Relaxed point defects in Ba3Sc4O9 (R-3m)

Each is one defect in a periodic cell, named by the atoms that it adds and removes. Nearby atoms may have rearranged, and its site needn't be the most stable one. Unless it was free, the lattice is the bulk crystal's, which may come from another functional.

One interstitial Br atom (Ba12BrO36Sc16, charge -1), relaxed in r2SCAN:
65
Lattice="-5.789 -3.3423 7.9385 0 6.6846 7.9385 -5.789 3.3423 -7.9385" pbc="T T T"
Sc -5.75 3.419 -4.241
O -5.848 1.75 -2.702
O -7.118 4.232 -2.731
O -4.391 4.186 -2.603
Ba -8.744 1.751 -2.208
Ba -5.759 6.699 -2.195
Ba -2.939 1.677 -2.098
Sc -5.836 3.384 -1.247
O -8.79 0.126 -0.156
O -7.437 2.739 -0.19
O -5.768 5.099 -0.081
O -2.892 0.004 0.011
O -4.457 2.498 0.026
O -1.569 2.636 0.048
Sc -8.82 1.826 1.083
Sc -5.797 6.794 1.099
Sc -2.976 1.668 1.246
Br -6.636 0.882 1.966
Ba -5.726 3.67 2.054
O -1.368 0.972 2.519
O -7.194 5.957 2.538
O -4.376 5.966 2.533
O -5.778 8.375 2.539
O -10.032 0.955 2.584
O -8.441 3.214 2.653
O -2.984 3.319 2.651
O -4.032 0.663 2.853
Sc -8.662 4.972 3.704
Sc -2.899 5.073 3.737
O -7.869 -0.456 3.936
Sc -5.778 -0.219 4.045
Sc -5.793 6.756 4.014
Sc -8.644 1.518 4.216
Sc -2.901 1.68 4.207
O -7.218 5.788 5.197
O -10.007 5.894 5.21
O -4.257 5.907 5.193
O -8.796 3.422 5.3
O -2.959 3.431 5.328
O -1.462 5.762 5.293
O -5.781 -1.666 5.535
O -4.327 0.792 5.482
O -7.02 1.206 5.504
Ba -5.771 3.376 5.787
Sc -8.707 5.073 6.648
Sc -2.86 5.027 6.692
Sc -5.869 0.124 6.83
Ba -5.722 6.621 7.339
Ba -8.682 1.755 7.833
O -10.195 4.265 7.8
Ba -5.832 -3.241 7.929
Ba -2.949 1.757 7.901
O -4.352 4.249 7.915
O -1.46 4.206 7.872
O -7.217 4.275 7.892
O -4.481 -0.713 8.03
O -5.809 1.762 8.018
Sc -5.775 3.421 9.164
Ba -8.729 5.011 9.955
Ba -2.89 5.055 10.036
Ba -5.9 0.066 10.094
O -4.397 2.362 10.488
O -7.213 2.611 10.551
O -5.483 4.836 10.758
Sc -5.773 3.324 12.128

One interstitial Br atom (Ba12BrO36Sc16, charge +1), loosely relaxed in r2SCAN:
65
Lattice="-5.789 -3.3423 7.9385 0 6.6846 7.9385 -5.789 3.3423 -7.9385" pbc="T T T"
Sc -5.781 3.429 -4.217
O -5.729 1.845 -2.694
O -4.419 4.295 -2.698
O -7.241 4.149 -2.509
Ba -8.677 1.731 -2.175
Ba -5.861 6.698 -2.177
Ba -2.921 1.741 -2.098
Sc -5.758 3.357 -1.222
O -1.411 2.336 -0.05
O -10.075 2.51 -0.054
O -7.208 2.496 -0.064
O -4.308 2.437 -0.033
O -5.709 5.047 -0.006
O -7.209 7.456 -0.045
Sc -8.614 1.629 1.126
Sc -2.842 1.521 1.201
Sc -5.744 6.742 1.209
Ba -6.008 3.474 2.037
Br -2.587 4.095 2.265
O -9.969 0.79 2.575
O -7.137 0.953 2.557
O -8.674 3.289 2.554
O -7.162 5.846 2.598
O -6.012 8.433 2.555
O -1.347 1.271 2.747
O -3.724 2.705 2.68
O -3.949 0.32 2.902
O -4.387 6.261 2.862
Sc -5.734 -0.056 3.748
Sc -8.687 5.02 3.744
Sc -8.63 1.665 4.053
Sc -3.008 5.472 4.189
Sc -5.875 6.82 4.178
Sc -2.916 1.593 4.281
O -8.565 3.418 5.21
O -2.868 3.584 5.196
O -5.604 -1.582 5.256
O -7.255 0.701 5.264
O -10.167 5.732 5.296
O -7.398 5.969 5.255
O -4.465 1.003 5.444
O -1.54 6.081 5.449
O -4.438 5.926 5.552
Ba -5.743 3.368 5.752
Sc -5.806 -0.012 6.724
Sc -8.682 5.055 6.669
Sc -2.907 4.97 6.871
Ba -8.709 1.796 7.394
O -7.217 4.192 7.846
Ba -2.892 1.645 7.892
O -4.337 4.05 7.936
O -10.106 4.183 7.905
Ba -11.55 6.667 7.865
O -8.661 6.692 7.874
Ba -5.777 6.672 7.925
O -5.919 1.628 7.952
O -2.903 6.566 8.067
Sc -5.852 3.307 9.113
Ba -5.504 -0.061 10.005
Ba -8.651 5.047 10.003
Ba -2.924 4.816 10.096
O -5.912 4.932 10.526
O -4.417 2.525 10.559
O -7.242 2.631 10.625
Sc -5.773 3.381 12.099

One interstitial Br atom (Ba12BrO36Sc16, charge +3), loosely relaxed in r2SCAN:
65
Lattice="-5.789 -3.3423 7.9385 0 6.6846 7.9385 -5.789 3.3423 -7.9385" pbc="T T T"
Sc -5.922 3.443 -4.011
O -5.868 1.778 -2.676
O -4.414 4.172 -2.685
O -7.195 4.227 -2.558
Ba -3.03 1.764 -2.156
Ba -8.669 1.689 -2.133
Ba -5.779 6.704 -2.13
Sc -5.78 3.369 -1.157
O -7.192 7.529 -0.051
O -10.084 2.529 -0.047
O -7.195 2.487 0.015
O -4.331 2.533 -0.031
O -5.71 5.05 0.005
O -8.832 0.009 0.107
Ba -5.728 -0.018 0.057
Sc -2.882 1.679 1.174
Sc -8.61 1.787 1.226
Sc -5.816 6.623 1.228
Ba -5.706 3.342 2.127
O -7.364 0.727 2.63
O -10.208 0.914 2.583
O -4.344 0.941 2.555
O -2.893 3.292 2.564
O -4.331 5.934 2.629
O -5.755 8.425 2.599
O -1.559 0.861 2.677
O -8.593 3.243 2.717
O -7.124 5.963 2.713
Sc -5.741 0.009 3.723
Sc -2.858 4.965 3.729
Sc -8.641 5.021 3.781
Sc -2.914 1.691 4.123
Sc -8.622 1.693 4.237
Sc -5.759 6.662 4.249
O -5.878 -1.605 5.158
O -4.344 0.74 5.24
O -1.49 5.83 5.16
O -7.127 0.903 5.304
O -2.904 3.407 5.259
O -10.038 5.844 5.294
O -4.289 5.828 5.315
O -8.724 3.404 5.425
O -7.254 5.821 5.406
Ba -5.781 3.36 5.789
Sc -5.757 0.042 6.665
Sc -2.905 4.998 6.669
Sc -8.616 5.002 6.759
O -5.703 1.668 7.844
Ba -2.867 1.684 7.787
O -7.252 -0.795 7.86
O -4.273 4.142 7.861
O -2.927 6.707 7.862
Ba -8.608 1.655 7.964
O -7.188 4.176 7.987
O -10.142 4.378 8.124
Sc -5.609 3.26 9.056
Br -10.29 6.021 9.367
Ba -5.79 -0.026 9.981
Ba -2.839 5.053 9.995
Ba -8.096 4.653 10.356
O -7.02 2.364 10.48
O -4.28 2.468 10.51
O -5.548 4.916 10.481
Sc -5.654 3.28 11.979
Ba -6.122 3.545 15.176

One interstitial Br atom (Ba12BrO36Sc16, charge +5), loosely relaxed in r2SCAN:
65
Lattice="-5.789 -3.3423 7.9385 0 6.6846 7.9385 -5.789 3.3423 -7.9385" pbc="T T T"
Sc -5.721 3.297 -4.15
O -4.378 4.17 -2.708
O -7.173 4.125 -2.561
O -5.716 1.757 -2.492
Ba -5.858 6.765 -2.151
Ba -8.679 1.725 -2.108
Ba -2.889 1.757 -2.107
Sc -5.797 3.434 -1.173
O -2.951 0.1 -0.08
O -5.869 5.117 -0.089
Ba -11.511 0.005 0.035
O -8.694 0.034 -0.025
O -7.155 2.496 0.009
Ba -8.693 5.011 0.033
Ba -5.876 -0.019 0.054
O -1.58 2.819 0.339
O -4.15 2.955 0.442
Sc -8.682 1.681 1.123
Sc -5.777 6.685 1.164
Sc -2.879 1.422 1.339
Br -2.889 4.257 1.496
Ba -6.034 3.294 2.218
O -4.154 5.317 2.313
O -8.685 3.32 2.498
O -10.087 0.845 2.558
O -7.298 0.832 2.558
O -1.51 0.737 2.681
O -4.296 0.799 2.683
O -7.086 5.877 2.661
O -5.546 8.168 2.735
O -2.836 3.193 2.81
Sc -8.686 5.066 3.733
Sc -5.854 -0.03 3.791
Sc -8.691 1.66 3.95
Sc -2.879 5.005 4.124
Sc -2.901 1.512 4.334
Sc -5.873 6.78 4.302
O -8.716 3.5 5.089
O -7.192 0.854 5.225
O -4.295 5.852 5.217
O -10.054 5.936 5.328
O -7.325 5.915 5.336
O -1.499 5.862 5.255
O -5.883 -1.584 5.422
O -4.403 0.775 5.373
O -2.898 3.388 5.37
Ba -5.724 3.416 5.79
Sc -8.696 5.144 6.693
Sc -5.799 0.068 6.771
Sc -2.905 5.029 6.884
Ba -8.678 2.039 7.004
O -4.385 -0.83 7.928
O -5.755 1.756 7.856
O -10.15 4.218 7.881
O -7.229 4.22 7.873
O -4.351 4.249 8.013
O -1.452 4.286 8.03
Sc -5.825 3.326 9.105
Ba -8.679 5.059 9.994
Ba -5.56 -0.039 10.13
Ba -2.921 4.904 10.157
O -7.411 2.046 10.308
O -4.482 2.53 10.584
O -5.985 4.847 10.651
Sc -5.721 3.435 12.221

One interstitial Br atom (Ba12BrO36Sc16, atomic moments summing to 0.9 μB), relaxed in r2SCAN:
65
Lattice="-5.789 -3.3423 7.9385 0 6.6846 7.9385 -5.789 3.3423 -7.9385" pbc="T T T"
Sc -5.834 3.443 -4.239
O -5.796 1.865 -2.724
O -4.375 4.251 -2.693
O -7.172 4.272 -2.512
Ba -2.878 1.764 -2.181
Ba -5.809 6.726 -2.18
Ba -8.657 1.731 -2.148
Sc -5.744 3.378 -1.23
O -4.332 2.366 -0.128
O -1.426 2.372 -0.108
O -7.181 7.43 -0.1
O -8.692 0.038 -0.046
O -7.22 2.536 -0.041
O -5.647 5.023 0.026
Sc -2.842 1.535 1.102
Sc -8.686 1.682 1.14
Sc -5.698 6.726 1.193
Ba -5.98 3.363 2.062
Br -2.956 3.848 2.155
O -8.706 3.338 2.546
O -5.972 8.455 2.505
O -10.069 0.881 2.569
O -7.269 0.927 2.567
O -4.378 1.319 2.647
O -7.104 5.827 2.608
O -1.443 1.24 2.689
O -4.323 6.34 2.82
Sc -5.685 0.014 3.714
Sc -8.676 5.047 3.744
O -3.571 -0.296 3.756
Sc -2.873 5.476 4.024
Sc -8.662 1.704 4.05
Sc -5.818 6.826 4.167
Sc -2.902 1.622 4.308
O -2.793 3.619 5.096
O -5.727 -1.481 5.247
O -7.19 0.855 5.249
O -8.625 3.463 5.206
O -10.109 5.835 5.296
O -7.334 5.959 5.27
O -4.346 5.959 5.466
O -1.473 6.058 5.471
O -4.393 1.214 5.664
Ba -5.75 3.433 5.755
Sc -5.789 0.083 6.716
Sc -8.674 5.098 6.671
Sc -2.878 4.984 6.775
Ba -8.666 1.833 7.429
O -4.341 -0.789 7.914
Ba -2.893 1.655 7.913
O -4.329 4.05 7.858
O -10.097 4.212 7.884
O -7.22 4.236 7.854
Ba -5.773 6.695 7.906
O -5.994 1.669 8.028
O -2.899 6.547 8.052
Sc -5.844 3.378 9.131
Ba -5.661 0.028 10.021
Ba -2.862 4.747 10.005
Ba -8.636 5.12 10.005
O -5.76 5.107 10.4
O -4.402 2.555 10.551
O -7.175 2.871 10.751
Sc -5.741 3.47 12.117
Ba -5.768 3.352 15.811

One interstitial Br atom (Ba12BrO36Sc16, charge +2, atomic moments summing to 0.9 μB), loosely relaxed in r2SCAN:
65
Lattice="-5.789 -3.3423 7.9385 0 6.6846 7.9385 -5.789 3.3423 -7.9385" pbc="T T T"
Sc -5.786 3.406 -4.203
O -5.745 1.831 -2.685
O -4.433 4.285 -2.708
O -7.255 4.149 -2.498
Ba -5.84 6.707 -2.161
Ba -8.661 1.7 -2.146
Ba -2.917 1.735 -2.116
Sc -5.76 3.351 -1.219
O -10.053 2.519 -0.075
O -7.189 2.479 -0.049
O -4.285 2.467 -0.045
Ba -8.649 4.993 0.011
O -5.723 5.035 -0.002
O -7.207 7.462 -0.018
Sc -8.604 1.621 1.128
Sc -2.839 1.558 1.149
Sc -5.743 6.715 1.217
Ba -5.975 3.447 2.052
Br -2.451 4.159 2.256
O -4.182 0.509 2.621
O -10.007 0.802 2.563
O -7.201 0.916 2.577
O -8.655 3.291 2.554
O -7.196 5.859 2.584
O -5.976 8.406 2.567
O -1.42 1.178 2.747
O -3.641 2.766 2.704
O -4.415 6.17 2.864
Sc -5.818 -0.016 3.79
Sc -8.688 5.019 3.752
Sc -8.653 1.671 4.049
Sc -3.052 5.437 4.222
Sc -5.882 6.805 4.181
Sc -2.882 1.635 4.307
O -8.596 3.413 5.216
O -2.868 3.556 5.218
O -5.637 -1.584 5.258
O -7.264 0.715 5.271
O -4.494 0.953 5.296
O -10.153 5.758 5.323
O -7.384 5.939 5.255
O -1.539 6.043 5.426
O -4.439 5.92 5.572
Ba -5.756 3.376 5.768
Sc -5.793 -0.012 6.728
Sc -8.67 5.044 6.682
Sc -2.89 4.972 6.889
Ba -8.722 1.783 7.386
O -7.176 -0.981 7.886
O -5.87 1.631 7.942
O -10.104 4.172 7.914
O -7.204 4.187 7.857
Ba -11.542 6.655 7.875
O -8.656 6.684 7.881
Ba -5.769 6.677 7.95
O -4.31 4.071 7.97
O -2.857 6.583 8.049
Sc -5.815 3.301 9.094
Ba -5.458 -0.127 10.005
Ba -8.698 5.044 10
Ba -2.882 4.873 10.108
O -5.873 4.935 10.529
O -4.439 2.514 10.579
O -7.28 2.717 10.606
Sc -5.755 3.37 12.139

One interstitial Br atom (Ba12BrO36Sc16, charge +4, atomic moments summing to 0.9 μB), loosely relaxed in r2SCAN:
65
Lattice="-5.789 -3.3423 7.9385 0 6.6846 7.9385 -5.789 3.3423 -7.9385" pbc="T T T"
Sc -5.906 3.446 -4.015
O -5.862 1.776 -2.701
O -4.41 4.179 -2.698
O -7.195 4.221 -2.569
Ba -3.042 1.771 -2.15
Ba -8.659 1.698 -2.148
Ba -5.78 6.706 -2.14
Sc -5.781 3.37 -1.166
O -10.097 2.514 -0.042
O -7.2 2.484 0.003
O -4.339 2.527 -0.029
O -5.707 5.047 0
O -7.199 7.519 -0.05
O -8.849 0.01 0.136
Ba -5.724 -0.014 0.053
Sc -2.883 1.679 1.174
Sc -8.59 1.799 1.242
Sc -5.826 6.614 1.226
Ba -5.708 3.34 2.132
O -7.346 0.751 2.628
O -10.181 0.875 2.552
O -4.334 0.939 2.557
O -2.901 3.3 2.56
O -4.325 5.959 2.63
O -5.741 8.436 2.561
O -1.543 0.877 2.669
O -8.611 3.248 2.714
O -7.123 5.962 2.712
Sc -5.726 0.018 3.724
Sc -2.856 4.964 3.735
Sc -8.634 5.022 3.78
Sc -2.913 1.689 4.12
Sc -8.622 1.702 4.243
Sc -5.762 6.655 4.246
O -5.88 -1.606 5.159
O -4.343 0.738 5.25
O -1.487 5.828 5.168
O -7.127 0.902 5.299
O -2.897 3.404 5.256
O -10.031 5.845 5.305
O -4.291 5.816 5.308
O -8.711 3.401 5.429
O -7.251 5.822 5.413
Ba -5.765 3.368 5.781
Sc -5.78 0.037 6.649
Sc -8.616 4.994 6.735
Sc -2.911 4.995 6.669
Ba -2.856 1.692 7.77
O -7.257 -0.791 7.861
O -5.702 1.655 7.856
O -4.282 4.14 7.866
O -2.935 6.705 7.863
Ba -8.624 1.656 7.983
O -7.209 4.171 8.007
O -10.155 4.39 8.122
Sc -5.609 3.261 9.074
Br -10.289 5.999 9.341
Ba -5.806 -0.043 9.999
Ba -2.841 5.05 9.988
Ba -8.093 4.661 10.409
O -7.021 2.369 10.494
O -4.275 2.477 10.519
O -5.546 4.925 10.488
Sc -5.653 3.276 11.991
Ba -6.142 3.541 15.183
